Relaxed structures: MgY2Ni9

Biaxial strain was applied to MgY2Ni9 in the (10-10) plane. Positive strain is tensile. The atoms and the rest of the lattice relaxed, so that the only stress is the imposed one.

MgY2Ni9 (R3m), -1.5% biaxial strain in the (10-10) plane, spin-polarized, relaxed in PBEsol:
{"group": "Cm", "cell": {"a": 8.503, "b": 4.768, "c": 8.257, "beta": 109.73}, "sites": [["Mg", "2a", 0.2188, 0.5, 0.1502], ["Ni", "2a", 0.0268, 0.5, 0.572], ["Ni", "2a", 0.1872, 0, 0.5717], ["Ni", "2a", 0.2745, 0, 0.3224], ["Ni", "2a", 0.3563, 0, 0.0722], ["Ni", "2a", 0.4389, 0, 0.8169], ["Ni", "4b", 0.0244, 0.2496, 0.32], ["Ni", "4b", 0.1889, 0.2521, 0.821], ["Y", "2a", 0.3523, 0.5, 0.5573], ["Y", "2a", 0.4998, 0.5, 0.9994]]}

MgY2Ni9 (R3m), -1.5% biaxial strain in the (10-10) plane, spin-polarized, relaxed in r2SCAN (doubtful):
{"group": "Cm", "cell": {"a": 8.555, "b": 4.8, "c": 8.298, "beta": 109.76}, "sites": [["Mg", "2a", 0.2189, 0.5, 0.1503], ["Ni", "2a", 0.0265, 0.5, 0.5722], ["Ni", "2a", 0.1878, 0, 0.5722], ["Ni", "2a", 0.2749, 0, 0.3232], ["Ni", "2a", 0.3563, 0, 0.0726], ["Ni", "2a", 0.4387, 0, 0.8159], ["Ni", "4b", 0.0247, 0.2498, 0.3212], ["Ni", "4b", 0.1886, 0.2523, 0.8197], ["Y", "2a", 0.3519, 0.5, 0.5561], ["Y", "2a", 0.4999, 0.5, 0.9998]]}

MgY2Ni9 (R3m), -0.75% biaxial strain in the (10-10) plane, spin-polarized, relaxed in PBEsol:
{"group": "Cm", "cell": {"a": 8.442, "b": 4.805, "c": 8.314, "beta": 109.62}, "sites": [["Mg", "2a", 0.218, 0.5, 0.151], ["Ni", "2a", 0.0254, 0.5, 0.5721], ["Ni", "2a", 0.1889, 0, 0.5715], ["Ni", "2a", 0.274, 0, 0.3218], ["Ni", "2a", 0.3569, 0, 0.0722], ["Ni", "2a", 0.4397, 0, 0.8179], ["Ni", "4b", 0.0241, 0.2497, 0.3206], ["Ni", "4b", 0.1891, 0.2518, 0.8199], ["Y", "2a", 0.3524, 0.5, 0.5574], ["Y", "2a", 0.4998, 0.5, 0.9994]]}

MgY2Ni9 (R3m), -0.75% biaxial strain in the (10-10) plane, spin-polarized, relaxed in r2SCAN (doubtful):
{"group": "Cm", "cell": {"a": 8.497, "b": 4.836, "c": 8.355, "beta": 109.65}, "sites": [["Mg", "2a", 0.2181, 0.5, 0.1512], ["Ni", "2a", 0.0253, 0.5, 0.5722], ["Ni", "2a", 0.1892, 0, 0.572], ["Ni", "2a", 0.2744, 0, 0.3228], ["Ni", "2a", 0.357, 0, 0.0726], ["Ni", "2a", 0.4394, 0, 0.8167], ["Ni", "4b", 0.0244, 0.2498, 0.3218], ["Ni", "4b", 0.1886, 0.2519, 0.8186], ["Y", "2a", 0.352, 0.5, 0.5562], ["Y", "2a", 0.4999, 0.5, 0.9997]]}

MgY2Ni9 (R3m), +0.75% biaxial strain in the (10-10) plane, spin-polarized, relaxed in PBEsol:
{"group": "Cm", "cell": {"a": 8.329, "b": 4.877, "c": 8.428, "beta": 109.4}, "sites": [["Mg", "2a", 0.2833, 0, 0.847], ["Ni", "2a", 0.0588, 0.5, 0.1805], ["Ni", "2a", 0.1421, 0.5, 0.9277], ["Ni", "2a", 0.2269, 0.5, 0.6793], ["Ni", "2a", 0.308, 0.5, 0.4289], ["Ni", "2a", 0.4773, 0, 0.4279], ["Ni", "4b", 0.3109, 0.249, 0.1825], ["Ni", "4b", 0.4764, 0.2502, 0.6782], ["Y", "2a", 0.0003, 0, 0.0008], ["Y", "2a", 0.1474, 0, 0.4423]]}

MgY2Ni9 (R3m), +0.75% biaxial strain in the (10-10) plane, spin-polarized, relaxed in r2SCAN (doubtful):
{"group": "Cm", "cell": {"a": 8.386, "b": 4.91, "c": 8.47, "beta": 109.43}, "sites": [["Mg", "2a", 0.2832, 0, 0.8465], ["Ni", "2a", 0.0591, 0.5, 0.1819], ["Ni", "2a", 0.1419, 0.5, 0.9273], ["Ni", "2a", 0.2264, 0.5, 0.678], ["Ni", "2a", 0.308, 0.5, 0.4283], ["Ni", "2a", 0.4771, 0, 0.4278], ["Ni", "4b", 0.3114, 0.2489, 0.1839], ["Ni", "4b", 0.476, 0.2501, 0.6771], ["Y", "2a", 0.0002, 0, 0.0005], ["Y", "2a", 0.1478, 0, 0.4435]]}

MgY2Ni9 (R3m), +1.5% biaxial strain in the (10-10) plane, spin-polarized, relaxed in PBEsol:
{"group": "Cm", "cell": {"a": 8.275, "b": 4.914, "c": 8.486, "beta": 109.31}, "sites": [["Mg", "2a", 0.2838, 0, 0.8457], ["Ni", "2a", 0.058, 0.5, 0.1797], ["Ni", "2a", 0.1416, 0.5, 0.9277], ["Ni", "2a", 0.2274, 0.5, 0.6798], ["Ni", "2a", 0.3065, 0.5, 0.4292], ["Ni", "2a", 0.4786, 0, 0.4279], ["Ni", "4b", 0.3109, 0.2495, 0.1837], ["Ni", "4b", 0.4766, 0.2501, 0.6777], ["Y", "2a", 0.0003, 0, 0.0009], ["Y", "2a", 0.1472, 0, 0.4421]]}

MgY2Ni9 (R3m), +1.5% biaxial strain in the (10-10) plane, spin-polarized, relaxed in r2SCAN (doubtful):
{"group": "Cm", "cell": {"a": 8.333, "b": 4.946, "c": 8.528, "beta": 109.33}, "sites": [["Mg", "2a", 0.2838, 0, 0.8451], ["Ni", "2a", 0.0584, 0.5, 0.1813], ["Ni", "2a", 0.1413, 0.5, 0.9272], ["Ni", "2a", 0.2268, 0.5, 0.6783], ["Ni", "2a", 0.3067, 0.5, 0.4286], ["Ni", "2a", 0.4783, 0, 0.4278], ["Ni", "4b", 0.3115, 0.2494, 0.1852], ["Ni", "4b", 0.4762, 0.2501, 0.6765], ["Y", "2a", 0.0002, 0, 0.0007], ["Y", "2a", 0.1476, 0, 0.4433]]}

MgY2Ni9 (R3m), +1.5% biaxial strain in the (10-10) plane, other dimensions held, spin-polarized, relaxed in PBEsol:
{"group": "Cm", "cell": {"a": 8.385, "b": 4.914, "c": 8.483, "beta": 109.24}, "sites": [["Mg", "2a", 0.2167, 0.5, 0.1536], ["Ni", "2a", 0.0227, 0.5, 0.5722], ["Ni", "2a", 0.1919, 0, 0.5709], ["Ni", "2a", 0.2734, 0, 0.3213], ["Ni", "2a", 0.358, 0, 0.0723], ["Ni", "2a", 0.4408, 0, 0.8188], ["Ni", "4b", 0.0237, 0.2499, 0.3222], ["Ni", "4b", 0.189, 0.2509, 0.8169], ["Y", "2a", 0.3526, 0.5, 0.5577], ["Y", "2a", 0.4998, 0.5, 0.9992]]}

MgY2Ni9 (R3m), +1.5% biaxial strain in the (10-10) plane, other dimensions held, spin-polarized, relaxed in r2SCAN (doubtful):
{"group": "Cm", "cell": {"a": 8.44, "b": 4.946, "c": 8.524, "beta": 109.27}, "sites": [["Mg", "2a", 0.2168, 0.5, 0.1542], ["Ni", "2a", 0.0229, 0.5, 0.5723], ["Ni", "2a", 0.1919, 0, 0.5715], ["Ni", "2a", 0.274, 0, 0.3226], ["Ni", "2a", 0.3582, 0, 0.0727], ["Ni", "2a", 0.4403, 0, 0.8173], ["Ni", "4b", 0.0241, 0.25, 0.3234], ["Ni", "4b", 0.1885, 0.251, 0.8155], ["Y", "2a", 0.3522, 0.5, 0.5565], ["Y", "2a", 0.4999, 0.5, 0.9994]]}
